Relaxed structures from a DFT study of a vacancy of Al next to interstitial H in Al2O3 (C2/m)

They can include metastable forms and reference structures, such as a clean host or a free molecule. Learned potentials proposed many of the starting structures, and made any amorphous part.

A periodic cell (Al75HO114, net moment 2 μB), relaxed in HSE06:
190
Lattice="1.3653 11.6324 -5.4461 -10.4372 5.8162 -5.4461 3.1706 7.2702 10.8922" pbc="T T T"
Al -8.407 14.544 -9.286
Al -8.41 17.451 -9.282
O -8.028 11.635 -7.579
O -8.02 14.549 -7.576
O -8.024 17.464 -7.574
Al -5.197 15.989 -7.057
Al -5.197 13.082 -7.049
O -4.252 11.622 -6.764
O -4.265 14.535 -6.756
Al -2.428 14.542 -6.454
Al -8.325 10.179 -6.445
Al -2.441 11.675 -6.381
Al -8.323 13.091 -6.447
Al -8.325 16.005 -6.44
O -6.495 10.173 -5.803
O -0.605 11.613 -5.82
O -6.492 13.083 -5.812
O -6.493 15.998 -5.815
O -6.486 18.899 -5.816
O -8.483 8.724 -5.074
O -8.481 11.63 -5.092
O -2.577 13.095 -5.053
O -8.479 14.545 -5.084
O -2.576 15.991 -5.084
O -2.587 10.179 -5.036
Al -6.645 5.8 -4.451
Al -6.643 17.452 -4.452
Al -6.651 8.717 -4.449
Al -0.752 10.186 -4.44
Al -6.656 11.63 -4.446
Al -0.745 13.104 -4.424
Al -6.649 14.546 -4.448
Al -6.633 20.351 -4.445
O -4.805 8.71 -4.135
O 1.09 10.183 -4.126
O -4.812 11.63 -4.126
O 1.09 13.09 -4.127
O -4.807 14.547 -4.12
O -4.796 17.452 -4.126
Al -3.882 7.248 -3.831
Al -3.888 10.172 -3.813
Al -3.888 13.087 -3.82
Al -3.864 15.999 -3.827
O -6.953 4.347 -3.318
O -6.956 7.261 -3.317
O -1.055 8.724 -3.322
O -6.946 10.17 -3.314
O -1.051 11.649 -3.309
O -6.953 13.088 -3.318
O -1.035 14.581 -3.293
O -6.955 16.001 -3.317
O -6.954 18.899 -3.311
O -6.975 21.806 -3.318
O -3.476 4.353 -2.133
O -3.473 7.27 -2.132
O -3.479 10.18 -2.114
O -3.478 13.085 -2.121
O -3.46 15.993 -2.121
O -3.458 18.908 -2.126
Al -0.66 5.82 -1.624
Al -6.559 7.265 -1.609
Al -0.656 8.738 -1.616
Al -6.542 10.181 -1.609
Al -0.658 11.663 -1.599
Al -6.556 13.086 -1.61
Al -0.706 14.602 -1.573
Al -6.553 16.006 -1.608
Al -6.542 18.895 -1.606
Al -6.556 21.809 -1.619
O 0.265 4.363 -1.311
O -5.624 5.81 -1.325
O 0.269 7.277 -1.326
O -5.621 8.719 -1.323
O 0.27 10.197 -1.324
O -5.617 11.636 -1.321
O 0.254 13.136 -1.315
O -5.63 14.543 -1.324
O -5.601 17.448 -1.318
O -5.623 20.359 -1.321
O 0.272 16.021 -1.076
Al -3.787 5.814 -1.005
Al -3.789 8.724 -0.99
Al -3.783 11.637 -0.974
Al 2.103 13.1 -0.984
Al -3.804 14.54 -0.991
Al -3.712 17.458 -0.998
Al -3.777 20.361 -0.996
O -1.959 2.9 -0.362
O -1.957 5.816 -0.387
O -1.952 8.733 -0.372
O -7.829 10.169 -0.365
O -1.954 11.644 -0.357
O -7.849 13.091 -0.375
O -2.002 14.535 -0.357
O -1.926 17.453 -0.217
Al 0.018 17.571 0.048
O -3.94 7.279 0.354
O -3.943 10.181 0.382
O 1.954 11.642 0.365
O -3.956 13.081 0.383
O 1.998 14.535 0.369
O -3.983 15.986 0.371
O -3.964 18.908 0.373
O -3.945 21.815 0.366
Al -2.111 4.351 0.961
Al -2.101 7.307 0.954
Al -2.113 10.184 1.017
Al -8.103 11.639 1.005
Al -2.106 13.098 1
Al -2.217 16.01 1.004
Al -2.176 18.889 1.049
O -0.282 16.013 1.094
O -0.29 4.365 1.336
O -0.273 7.28 1.309
O -6.167 8.719 1.325
O -0.27 10.195 1.312
O -6.212 11.632 1.322
O -0.252 13.137 1.323
O -6.196 14.536 1.324
O -6.196 17.453 1.323
O -0.342 18.848 1.275
O -6.182 20.364 1.315
Al 0.657 2.913 1.609
Al 0.653 5.821 1.582
Al -5.221 7.272 1.616
Al 0.66 8.739 1.599
Al -5.259 10.191 1.609
Al 0.655 11.659 1.608
Al -5.268 13.078 1.611
Al 0.71 14.6 1.595
Al -5.274 15.994 1.614
Al -5.257 18.903 1.607
O -2.457 5.833 2.035
O -2.401 8.708 2.136
O -2.406 11.642 2.136
O -2.407 14.556 2.136
O -2.502 17.421 2.192
O -2.457 20.354 2.151
H -2.124 5.907 2.934
O 1.039 2.923 3.317
O 1.122 5.789 3.252
O 1.072 8.722 3.298
O -4.848 10.186 3.312
O 1.044 11.623 3.315
O -4.848 13.087 3.316
O 1.028 14.56 3.312
O -4.865 15.99 3.319
O 1.041 20.341 3.33
O 1.1 17.448 3.401
Al -2.017 11.592 3.844
Al -2.018 14.528 3.841
Al -2.021 8.615 3.858
Al -2.029 17.444 3.858
O -1.104 10.122 4.122
O -6.997 11.634 4.129
O -1.096 13.068 4.131
O -7.001 14.538 4.133
O -1.069 15.997 4.099
O -1.053 7.188 4.182
Al 0.84 4.379 4.445
Al 0.8 7.254 4.393
Al 0.743 13.07 4.438
Al 0.732 10.155 4.456
Al -5.15 11.629 4.453
Al -5.156 14.536 4.452
Al 0.732 15.953 4.511
O -3.339 8.726 5.081
O 2.577 10.184 5.074
O -3.316 11.627 5.083
O 2.574 13.094 5.065
O -3.317 14.544 5.077
O 2.566 16.014 5.059
O 0.561 5.824 5.665
O 0.598 8.719 5.813
O 0.584 11.625 5.807
O -5.307 13.087 5.815
O 0.588 14.535 5.816
Al 2.403 8.721 6.437
Al -3.464 10.153 6.435
Al 2.408 11.624 6.431
Al 2.424 14.533 6.443
O -1.628 10.113 6.783
O -1.634 13.058 6.77
Al -0.706 8.604 7.056
Al -0.711 11.582 7.052
O 2.088 7.272 7.579
O 2.105 10.18 7.577
O 2.106 13.086 7.566
Al 2.506 7.269 9.277
Al 2.507 10.177 9.279

A periodic cell (Al75HO114, charge -1, net moment 1 μB), relaxed in HSE06:
190
Lattice="1.3653 11.6324 -5.4461 -10.4372 5.8162 -5.4461 3.1706 7.2702 10.8922" pbc="T T T"
Al -8.409 14.546 -9.284
Al -8.413 17.454 -9.277
O -8.036 11.644 -7.575
O -8.024 14.556 -7.574
O -8.025 17.468 -7.57
Al -5.195 13.08 -7.056
Al -5.197 15.989 -7.059
O -4.253 11.62 -6.764
O -4.265 14.535 -6.76
Al -2.425 14.538 -6.461
Al -8.322 10.182 -6.446
Al -2.444 11.674 -6.387
Al -8.324 13.096 -6.443
Al -8.331 16.015 -6.436
O -6.495 10.175 -5.802
O -0.607 11.613 -5.819
O -6.49 13.088 -5.817
O -6.493 16 -5.816
O -6.493 18.897 -5.811
O -8.48 8.721 -5.075
O -8.477 11.637 -5.094
O -2.579 13.094 -5.06
O -8.479 14.549 -5.082
O -2.574 15.994 -5.09
O -2.588 10.178 -5.033
Al -6.645 5.797 -4.453
Al -6.644 14.549 -4.451
Al -6.662 20.358 -4.45
Al -6.651 8.715 -4.449
Al -0.756 10.187 -4.439
Al -6.654 11.631 -4.447
Al -0.748 13.109 -4.418
Al -6.645 17.456 -4.45
O -4.807 8.707 -4.125
O 1.087 10.184 -4.123
O -4.809 11.63 -4.129
O 1.091 13.091 -4.131
O -4.8 14.55 -4.127
O -4.795 17.45 -4.13
Al -3.884 7.244 -3.829
Al -3.891 10.17 -3.812
Al -3.887 13.088 -3.821
Al -3.858 16 -3.829
O -6.951 4.344 -3.32
O -6.952 7.256 -3.317
O -1.055 8.725 -3.318
O -6.94 10.169 -3.318
O -1.053 11.65 -3.309
O -6.936 13.094 -3.324
O -1.038 14.575 -3.303
O -6.947 16.001 -3.316
O -6.949 18.897 -3.308
O -6.974 21.807 -3.316
O -3.479 4.353 -2.137
O -3.478 7.27 -2.128
O -3.482 10.178 -2.112
O -3.482 13.081 -2.123
O -3.456 15.993 -2.126
O -3.461 18.906 -2.128
Al -0.655 5.825 -1.623
Al -6.568 7.267 -1.606
Al -0.658 8.75 -1.611
Al -6.562 10.18 -1.606
Al -0.659 11.689 -1.597
Al -6.557 13.088 -1.609
Al -0.651 14.678 -1.575
Al -6.541 16.003 -1.606
Al -6.536 18.892 -1.605
Al -6.564 21.807 -1.618
O 0.269 4.366 -1.318
O -5.627 5.812 -1.325
O 0.268 7.287 -1.324
O -5.628 8.72 -1.322
O 0.265 10.212 -1.323
O -5.624 11.631 -1.323
O 0.259 13.156 -1.324
O -5.619 14.54 -1.324
O -5.593 17.447 -1.316
O -5.626 20.36 -1.318
O 0.322 16.086 -1.245
Al -3.786 5.812 -1.003
Al -3.794 8.725 -0.985
Al -3.787 11.639 -0.974
Al 2.094 13.118 -0.977
Al -3.778 14.545 -0.985
Al -3.692 17.449 -0.988
Al -3.776 20.355 -0.995
O -1.958 2.9 -0.372
O -1.956 5.818 -0.395
O -1.955 8.734 -0.368
O -7.846 10.163 -0.367
O -1.956 11.641 -0.358
O -7.845 13.102 -0.372
O -1.978 14.534 -0.364
O -1.939 17.448 -0.213
Al 0.015 17.449 0.05
O -3.941 7.277 0.361
O -3.947 10.177 0.385
O 1.952 11.642 0.369
O -3.955 13.076 0.378
O 1.969 14.538 0.376
O -3.964 15.978 0.372
O -3.962 18.92 0.367
O -3.948 21.819 0.367
Al -2.102 4.347 0.963
Al -2.099 7.304 0.966
Al -2.112 10.186 1.02
Al -8.116 11.632 0.993
Al -2.102 13.11 0.995
Al -2.163 16.016 1.049
Al -2.162 18.876 1.046
O -0.272 4.367 1.309
O -0.268 7.285 1.307
O -6.178 8.718 1.322
O -0.267 10.206 1.314
O -6.214 11.634 1.318
O -0.263 13.151 1.333
O -6.187 14.541 1.326
O -0.34 16.065 1.258
O -6.182 17.451 1.325
O -0.341 18.831 1.258
O -6.179 20.364 1.319
Al 0.661 2.914 1.609
Al 0.66 5.826 1.587
Al -5.23 7.274 1.617
Al 0.659 8.747 1.605
Al -5.27 10.189 1.608
Al 0.651 11.682 1.61
Al -5.265 13.078 1.608
Al 0.646 14.675 1.596
Al -5.25 15.994 1.612
Al -5.245 18.903 1.607
O -2.436 5.824 2.036
O -2.395 8.708 2.141
O -2.41 11.64 2.134
O -2.455 20.355 2.146
O -2.452 14.537 2.151
O -2.562 17.447 2.208
H -2.029 5.824 2.913
O 1.182 5.818 3.236
O 1.078 2.911 3.305
O 1.076 8.726 3.301
O -4.858 10.185 3.311
O 1.045 11.621 3.316
O -4.859 13.081 3.319
O 1.03 14.549 3.319
O -4.87 15.988 3.325
O 1.036 20.336 3.321
O 1.133 17.444 3.422
Al -2.017 11.586 3.84
Al -2.023 14.521 3.841
Al -2.01 8.596 3.867
Al -2.029 17.44 3.851
O -1.102 10.118 4.124
O -7.004 11.632 4.133
O -1.098 13.062 4.137
O -7.004 14.535 4.134
O -1.086 15.99 4.129
O -1.044 7.182 4.201
Al 0.789 4.391 4.4
Al 0.789 7.246 4.397
Al 0.747 13.07 4.431
Al 0.735 10.153 4.457
Al -5.156 11.625 4.453
Al -5.158 14.534 4.453
Al 0.723 15.942 4.499
O -3.34 8.733 5.075
O 2.586 10.187 5.073
O -3.318 11.625 5.08
O 2.58 13.09 5.069
O -3.32 14.535 5.081
O 2.565 16.008 5.069
O 0.574 5.817 5.663
O 0.606 8.727 5.817
O 0.589 11.624 5.808
O -5.31 13.084 5.819
O 0.588 14.532 5.823
Al 2.409 8.718 6.434
Al -3.462 10.147 6.429
Al 2.418 11.624 6.429
Al 2.425 14.535 6.443
O -1.627 10.108 6.779
O -1.633 13.053 6.771
Al -0.713 8.583 7.041
Al -0.709 11.575 7.047
O 2.093 7.272 7.576
O 2.113 10.181 7.576
O 2.112 13.086 7.567
Al 2.501 7.267 9.274
Al 2.514 10.178 9.276

A periodic cell (Al75HO114, charge -2), relaxed in HSE06:
190
Lattice="1.3653 11.6324 -5.4461 -10.4372 5.8162 -5.4461 3.1706 7.2702 10.8922" pbc="T T T"
Al -8.447 17.434 -9.307
O -8.024 11.604 -7.585
O -8.018 14.526 -7.583
O -8.039 17.444 -7.579
Al -5.162 13.082 -7.059
Al -5.185 16.016 -7.043
O -4.235 11.63 -6.76
O -4.266 14.557 -6.757
Al -8.327 10.143 -6.463
Al -8.321 13.068 -6.461
Al -8.328 15.991 -6.454
Al -2.418 14.535 -6.433
O -6.477 10.183 -5.813
O -6.487 13.085 -5.845
O -6.495 16.01 -5.815
O -6.492 18.919 -5.801
O -0.696 11.626 -5.674
O -8.456 8.736 -5.057
O -2.618 10.111 -5.071
O -8.475 11.626 -5.099
O -2.617 13.151 -5.088
O -8.475 14.547 -5.092
O -2.58 16.018 -5.077
Al -0.758 10.221 -4.483
Al -6.635 11.612 -4.496
Al -0.762 13.023 -4.479
Al -6.644 14.58 -4.486
Al -6.647 5.824 -4.408
Al -6.638 8.737 -4.419
Al -6.653 17.471 -4.426
Al -6.645 20.397 -4.436
O -4.812 8.728 -4.108
O 1.094 10.143 -4.135
O -4.815 11.645 -4.118
O 1.092 13.091 -4.136
O -4.826 14.575 -4.121
O -4.808 17.493 -4.126
Al -3.888 13.112 -3.861
Al -3.871 7.279 -3.827
Al -3.878 10.186 -3.835
Al -3.878 16.03 -3.843
O -6.991 13.095 -3.422
O -6.938 4.355 -3.295
O -6.942 7.293 -3.285
O -1.046 8.71 -3.325
O -6.936 10.216 -3.301
O -1.037 14.532 -3.33
O -6.94 15.991 -3.305
O -6.943 18.928 -3.31
O -1.076 11.617 -3.249
H -6.628 13.093 -2.529
O -3.396 13.103 -2.2
O -3.492 4.376 -2.122
O -3.492 7.291 -2.116
O -3.482 10.187 -2.129
O -3.48 16.011 -2.141
O -3.504 18.911 -2.125
Al -0.648 5.762 -1.613
Al -6.553 7.323 -1.584
Al -0.664 8.704 -1.621
Al -6.553 10.304 -1.583
Al -0.645 11.623 -1.577
Al -0.657 14.528 -1.624
Al -6.549 15.906 -1.586
Al -0.648 17.449 -1.615
Al -6.547 18.919 -1.6
Al -6.566 21.921 -1.607
O 0.266 4.291 -1.332
O -5.633 5.848 -1.305
O 0.27 7.24 -1.327
O -5.644 8.793 -1.305
O 0.276 10.155 -1.301
O 0.284 13.085 -1.302
O 0.276 15.987 -1.332
O -5.649 17.427 -1.322
O -5.641 20.405 -1.325
O -5.589 11.709 -1.208
O -5.593 14.493 -1.206
Al -3.788 5.829 -0.987
Al -3.805 8.756 -0.974
Al -3.741 11.666 -1.044
Al 2.118 13.087 -0.992
Al -3.745 14.531 -1.042
Al -3.809 17.443 -0.986
Al -3.796 20.376 -1.011
O -1.958 2.91 -0.376
O -1.952 5.819 -0.373
O -1.957 8.723 -0.37
O -7.876 10.197 -0.362
O -1.949 11.624 -0.354
O -1.947 14.554 -0.379
O -1.957 17.452 -0.381
O -7.824 13.088 -0.286
Al -5.897 13.094 -0.011
O -3.977 13.093 0.218
O -3.951 7.288 0.375
O -3.937 10.189 0.386
O 1.957 11.638 0.384
O 1.95 14.542 0.373
O -3.936 15.988 0.376
O -3.953 18.887 0.365
O -3.926 21.793 0.383
Al -2.104 4.341 0.984
Al -2.106 7.268 0.988
Al -2.126 10.18 1
Al -8.116 11.653 1.004
Al -2.217 13.085 1
Al -2.124 15.989 0.989
Al -2.117 18.899 0.983
O -0.26 4.365 1.313
O -0.257 7.27 1.308
O -6.163 8.823 1.339
O -0.277 10.178 1.322
O -6.244 11.776 1.345
O -0.31 13.087 1.32
O -6.243 14.399 1.345
O -0.285 15.988 1.31
O -6.158 17.342 1.334
O -0.279 18.901 1.31
O -6.163 20.307 1.319
Al 0.657 2.9 1.607
Al 0.677 5.815 1.601
Al -5.255 7.341 1.613
Al 0.667 8.729 1.601
Al -5.233 10.331 1.628
Al 0.635 11.645 1.608
Al 0.639 14.531 1.609
Al -5.225 15.838 1.626
Al 0.641 17.443 1.612
Al -5.252 18.826 1.601
Al -5.247 21.779 1.601
O -2.41 5.812 2.121
O -2.405 8.711 2.129
O -2.437 11.629 2.133
O -2.439 14.539 2.126
O 3.437 16.015 2.134
O -2.404 17.453 2.127
O -2.408 20.35 2.131
Al -6.682 13.081 2.911
O 1.059 2.906 3.315
O 1.071 5.809 3.306
O 1.066 8.732 3.304
O -4.771 10.181 3.318
O 1.048 11.637 3.311
O 1.039 14.529 3.318
O -4.765 15.978 3.318
O 1.032 17.426 3.309
O 1.038 20.373 3.306
O -4.913 13.081 3.419
Al -2.015 8.711 3.837
Al -2.041 11.628 3.836
Al -2.044 14.533 3.832
Al -2.001 17.45 3.835
O -6.874 11.641 4.037
O -6.871 14.521 4.038
O -1.066 7.264 4.111
O -1.096 10.178 4.118
O -1.106 13.08 4.13
O -1.103 15.976 4.124
Al 0.746 4.359 4.445
Al 0.826 7.27 4.425
Al 0.745 10.181 4.439
Al 0.846 18.901 4.437
Al -5.107 11.622 4.499
Al 0.744 13.084 4.457
Al -5.104 14.539 4.501
Al 0.745 15.995 4.461
O -3.316 8.709 5.079
O 2.562 10.166 5.079
O -3.299 11.623 5.114
O 2.587 13.075 5.081
O -3.298 14.539 5.118
O 2.577 15.984 5.075
O 0.554 5.815 5.797
O 0.557 8.724 5.791
O 0.588 11.629 5.808
O 0.591 14.518 5.82
O -5.271 13.084 5.909
Al 2.323 8.706 6.446
Al 2.436 11.596 6.442
Al 2.433 14.536 6.432
Al -3.468 10.175 6.454
O -1.633 10.181 6.765
O -1.631 13.091 6.786
Al -0.714 8.719 7.056
Al -0.697 11.633 7.061
O 2.126 7.272 7.584
O 2.069 10.16 7.574
O 2.131 13.06 7.57
Al 2.505 10.051 9.279

A periodic cell (Al75HO114, net moment 2 μB), relaxed in DD-r2SCAN (33.2% exact exchange):
190
Lattice="1.3586 11.5454 -5.41 -10.3475 5.7727 -5.41 3.1359 7.2159 10.82" pbc="T T T"
Al -8.326 14.437 -9.225
Al -8.329 17.322 -9.222
O -7.951 11.549 -7.53
O -7.943 14.441 -7.527
O -7.947 17.334 -7.525
Al -5.15 12.985 -7.004
Al -5.151 15.87 -7.012
O -4.209 11.535 -6.725
O -4.223 14.427 -6.714
Al -8.25 10.104 -6.402
Al -8.248 12.994 -6.404
Al -2.4 14.434 -6.411
Al -8.25 15.886 -6.398
Al -2.413 11.59 -6.342
O -6.434 10.098 -5.765
O -0.594 11.527 -5.782
O -6.433 12.985 -5.773
O -6.433 15.879 -5.776
O -6.426 18.757 -5.777
O -8.409 11.544 -5.06
O -8.406 14.437 -5.054
O -2.551 15.872 -5.054
O -8.409 8.66 -5.043
O -2.562 10.103 -5.013
O -2.552 12.997 -5.023
Al -6.586 5.757 -4.423
Al -6.593 8.653 -4.421
Al -0.741 10.111 -4.414
Al -6.598 11.544 -4.419
Al -0.735 13.007 -4.396
Al -6.591 14.438 -4.421
Al -6.585 17.322 -4.424
Al -6.574 20.2 -4.418
O -4.761 8.645 -4.108
O 1.085 10.107 -4.099
O -4.768 11.544 -4.099
O 1.085 12.993 -4.1
O -4.764 14.439 -4.093
O -4.753 17.323 -4.099
Al -3.843 7.193 -3.806
Al -3.849 10.096 -3.791
Al -3.849 12.99 -3.797
Al -3.826 15.879 -3.803
O -6.897 4.315 -3.297
O -6.899 7.207 -3.296
O -1.048 8.66 -3.302
O -6.889 10.095 -3.293
O -1.044 11.561 -3.289
O -6.896 12.991 -3.297
O -1.027 14.471 -3.271
O -6.899 15.882 -3.296
O -6.898 18.759 -3.289
O -6.919 21.643 -3.294
O -3.439 4.322 -2.12
O -3.437 7.216 -2.119
O -3.442 10.104 -2.103
O -3.442 12.988 -2.109
O -3.425 15.873 -2.109
O -3.422 18.767 -2.114
Al -0.656 5.778 -1.613
Al -6.505 7.211 -1.6
Al -0.652 8.676 -1.607
Al -6.493 10.105 -1.599
Al -0.653 11.579 -1.591
Al -6.504 12.989 -1.6
Al -0.696 14.503 -1.562
Al -6.501 15.886 -1.598
Al -6.489 18.754 -1.596
Al -6.501 21.646 -1.608
O 0.265 4.332 -1.305
O -5.575 5.767 -1.319
O 0.27 7.225 -1.32
O -5.573 8.655 -1.318
O 0.27 10.123 -1.319
O -5.569 11.549 -1.315
O 0.254 13.041 -1.309
O -5.581 14.434 -1.319
O -5.552 17.319 -1.313
O -5.573 20.207 -1.314
O 0.269 15.902 -1.051
Al -3.753 5.771 -0.998
Al -3.755 8.66 -0.985
Al -3.75 11.55 -0.97
Al 2.089 13.003 -0.979
Al -3.771 14.431 -0.986
Al -3.68 17.328 -0.995
Al -3.743 20.209 -0.99
O -1.94 2.879 -0.358
O -1.938 5.773 -0.38
O -1.934 8.669 -0.369
O -7.766 10.094 -0.36
O -1.935 11.559 -0.354
O -7.782 12.995 -0.371
O -1.983 14.43 -0.351
O -1.907 17.32 -0.22
Al 0.021 17.444 0.036
O -3.909 7.225 0.348
O -3.912 10.107 0.375
O 1.937 11.555 0.36
O -3.925 12.984 0.377
O 1.984 14.424 0.365
O -3.954 15.867 0.364
O -3.931 18.766 0.367
O -3.913 21.653 0.36
Al -2.086 7.252 0.949
Al -2.094 4.318 0.956
Al -2.097 10.109 1.007
Al -8.04 11.553 0.998
Al -2.089 13.001 0.991
Al -2.208 15.889 0.992
Al -2.158 18.749 1.038
O -0.274 15.895 1.097
O -0.288 4.333 1.327
O -0.273 7.226 1.302
O -6.117 8.655 1.317
O -0.269 10.119 1.304
O -6.163 11.546 1.314
O -0.25 13.039 1.316
O -6.147 14.428 1.316
O -6.146 17.324 1.315
O -0.34 18.706 1.263
O -6.132 20.213 1.307
Al 0.654 2.892 1.598
Al 0.649 5.779 1.574
Al -5.176 7.218 1.603
Al 0.657 8.673 1.587
Al -5.214 10.115 1.597
Al 0.652 11.57 1.596
Al -5.223 12.981 1.598
Al 0.718 14.482 1.588
Al -5.231 15.876 1.603
Al -5.21 18.763 1.595
O -2.444 5.787 2.024
O -2.39 8.645 2.12
O -2.391 11.556 2.12
O -2.391 14.449 2.121
O -2.442 20.202 2.135
O -2.483 17.29 2.172
H -2.136 5.852 2.925
O 1.116 5.748 3.232
O 1.031 2.903 3.294
O 1.069 8.658 3.274
O -4.805 10.111 3.288
O 1.038 11.537 3.292
O -4.805 12.99 3.292
O 1.024 14.449 3.292
O -4.822 15.872 3.295
O 1.036 20.19 3.306
O 1.086 17.316 3.362
Al -2.011 8.552 3.828
Al -2.006 11.506 3.816
Al -2.007 14.42 3.814
Al -2.017 17.314 3.828
O -1.096 10.047 4.091
O -6.94 11.548 4.099
O -1.089 12.971 4.101
O -6.944 14.431 4.103
O -1.06 15.878 4.064
O -1.044 7.14 4.151
Al 0.823 4.347 4.416
Al 0.794 7.202 4.363
Al 0.725 10.08 4.425
Al -5.109 11.543 4.422
Al 0.736 12.971 4.41
Al -5.114 14.429 4.422
Al 0.724 15.832 4.481
O -3.313 8.661 5.048
O 2.555 10.109 5.042
O -3.291 11.54 5.05
O 2.552 12.996 5.034
O -3.291 14.435 5.044
O 2.543 15.894 5.026
O 0.553 5.785 5.63
O 0.589 8.655 5.77
O 0.574 11.538 5.765
O -5.267 12.99 5.773
O 0.578 14.427 5.775
Al 2.378 8.656 6.393
Al -3.441 10.077 6.391
Al 2.383 11.539 6.388
Al 2.399 14.426 6.398
O -1.619 10.036 6.738
O -1.626 12.96 6.726
Al -0.701 8.537 7.008
Al -0.707 11.494 7.005
O 2.062 7.219 7.53
O 2.079 10.105 7.527
O 2.079 12.989 7.516
Al 2.479 7.217 9.216
Al 2.477 10.102 9.217

A periodic cell (Al75HO114, charge -1, net moment 1 μB), relaxed in DD-r2SCAN (33.2% exact exchange):
190
Lattice="1.3586 11.5454 -5.41 -10.3475 5.7727 -5.41 3.1359 7.2159 10.82" pbc="T T T"
Al -8.328 14.438 -9.223
Al -8.332 17.323 -9.217
O -7.96 11.557 -7.526
O -7.947 14.448 -7.525
O -7.948 17.337 -7.521
Al -5.149 12.982 -7.011
Al -5.151 15.87 -7.013
O -4.211 11.533 -6.724
O -4.223 14.426 -6.718
Al -8.247 10.106 -6.403
Al -8.25 12.999 -6.401
Al -2.398 14.431 -6.418
Al -8.256 15.895 -6.394
Al -2.417 11.589 -6.347
O -6.434 10.099 -5.764
O -0.596 11.527 -5.781
O -6.431 12.99 -5.778
O -6.434 15.88 -5.776
O -6.433 18.756 -5.771
O -8.405 11.55 -5.061
O -8.406 14.441 -5.051
O -2.549 15.875 -5.06
O -8.406 8.656 -5.044
O -2.563 10.102 -5.011
O -2.555 12.997 -5.03
Al -6.587 5.754 -4.425
Al -6.592 8.651 -4.422
Al -0.745 10.111 -4.413
Al -6.596 11.544 -4.42
Al -0.738 13.01 -4.392
Al -6.587 14.441 -4.422
Al -6.587 17.326 -4.422
Al -6.603 20.206 -4.422
O -4.763 8.641 -4.098
O 1.082 10.108 -4.095
O -4.766 11.544 -4.102
O 1.085 12.993 -4.103
O -4.758 14.441 -4.1
O -4.753 17.32 -4.103
Al -3.844 7.189 -3.804
Al -3.851 10.094 -3.791
Al -3.848 12.991 -3.797
Al -3.82 15.88 -3.805
O -6.895 4.312 -3.298
O -6.895 7.202 -3.296
O -1.048 8.661 -3.297
O -6.883 10.093 -3.297
O -1.046 11.562 -3.289
O -6.88 12.996 -3.302
O -1.032 14.465 -3.283
O -6.891 15.881 -3.294
O -6.893 18.755 -3.287
O -6.917 21.643 -3.293
O -3.442 4.321 -2.124
O -3.441 7.216 -2.116
O -3.446 10.102 -2.102
O -3.446 12.984 -2.111
O -3.421 15.872 -2.115
O -3.425 18.765 -2.116
Al -0.65 5.782 -1.612
Al -6.515 7.213 -1.597
Al -0.655 8.686 -1.602
Al -6.51 10.104 -1.597
Al -0.655 11.603 -1.589
Al -6.505 12.989 -1.6
Al -0.649 14.569 -1.568
Al -6.488 15.883 -1.596
Al -6.483 18.751 -1.595
Al -6.509 21.643 -1.607
O 0.269 4.334 -1.311
O -5.578 5.769 -1.319
O 0.268 7.234 -1.317
O -5.579 8.655 -1.317
O 0.265 10.136 -1.318
O -5.575 11.544 -1.317
O 0.26 13.058 -1.319
O -5.57 14.431 -1.318
O -5.543 17.317 -1.311
O -5.576 20.208 -1.311
O 0.322 15.964 -1.238
Al -3.752 5.769 -0.996
Al -3.76 8.66 -0.98
Al -3.753 11.552 -0.97
Al 2.08 13.02 -0.972
Al -3.745 14.436 -0.98
Al -3.659 17.318 -0.985
Al -3.743 20.203 -0.99
O -1.94 2.879 -0.368
O -1.937 5.775 -0.388
O -1.937 8.669 -0.365
O -7.78 10.088 -0.363
O -1.937 11.555 -0.355
O -7.778 13.003 -0.367
O -1.959 14.426 -0.36
O -1.919 17.317 -0.216
Al 0.015 17.319 0.05
O -3.909 7.223 0.355
O -3.916 10.102 0.377
O 1.935 11.555 0.363
O -3.924 12.978 0.372
O 1.953 14.43 0.369
O -3.932 15.86 0.365
O -3.93 18.778 0.361
O -3.916 21.656 0.361
Al -2.086 4.315 0.957
Al -2.084 7.249 0.96
Al -2.096 10.111 1.01
Al -8.051 11.546 0.988
Al -2.086 13.012 0.987
Al -2.146 15.895 1.038
Al -2.145 18.737 1.035
O -0.272 4.334 1.303
O -0.268 7.231 1.3
O -6.129 8.653 1.313
O -0.266 10.13 1.306
O -6.164 11.547 1.311
O -0.262 13.054 1.324
O -6.137 14.433 1.318
O -0.338 15.945 1.25
O -6.132 17.321 1.316
O -0.338 18.691 1.25
O -6.129 20.212 1.311
Al 0.658 2.892 1.597
Al 0.655 5.783 1.579
Al -5.185 7.22 1.604
Al 0.656 8.682 1.594
Al -5.225 10.113 1.595
Al 0.648 11.596 1.598
Al -5.219 12.98 1.596
Al 0.645 14.567 1.586
Al -5.204 15.875 1.6
Al -5.199 18.762 1.595
O -2.423 5.78 2.025
O -2.382 8.644 2.125
O -2.395 11.554 2.119
O -2.438 14.429 2.135
O -2.441 20.203 2.13
O -2.545 17.317 2.189
H -2.033 5.78 2.902
O 1.172 5.774 3.217
O 1.072 2.889 3.281
O 1.07 8.66 3.278
O -4.815 10.109 3.287
O 1.039 11.534 3.293
O -4.817 12.984 3.295
O 1.026 14.439 3.296
O -4.827 15.87 3.301
O 1.032 20.186 3.298
O 1.124 17.314 3.386
Al -2 8.53 3.838
Al -2.006 11.498 3.813
Al -2.011 14.412 3.814
Al -2.017 17.31 3.821
O -1.095 10.041 4.093
O -6.948 11.545 4.104
O -1.09 12.964 4.106
O -6.947 14.428 4.104
O -1.079 15.87 4.097
O -1.037 7.13 4.172
Al 0.781 4.357 4.373
Al 0.781 7.193 4.37
Al 0.727 10.077 4.426
Al -5.115 11.539 4.423
Al 0.74 12.972 4.402
Al -5.117 14.426 4.422
Al 0.716 15.821 4.467
O -3.315 8.667 5.043
O 2.564 10.111 5.04
O -3.293 11.538 5.048
O 2.558 12.992 5.037
O -3.295 14.427 5.048
O 2.541 15.888 5.035
O 0.564 5.774 5.628
O 0.596 8.661 5.775
O 0.58 11.537 5.766
O -5.271 12.986 5.777
O 0.579 14.423 5.781
Al 2.385 8.654 6.39
Al -3.439 10.072 6.386
Al 2.394 11.538 6.385
Al 2.4 14.427 6.398
O -1.618 10.031 6.735
O -1.625 12.954 6.727
Al -0.707 8.518 6.995
Al -0.704 11.487 7
O 2.068 7.22 7.527
O 2.087 10.106 7.525
O 2.086 12.989 7.516
Al 2.473 7.214 9.213
Al 2.484 10.103 9.214
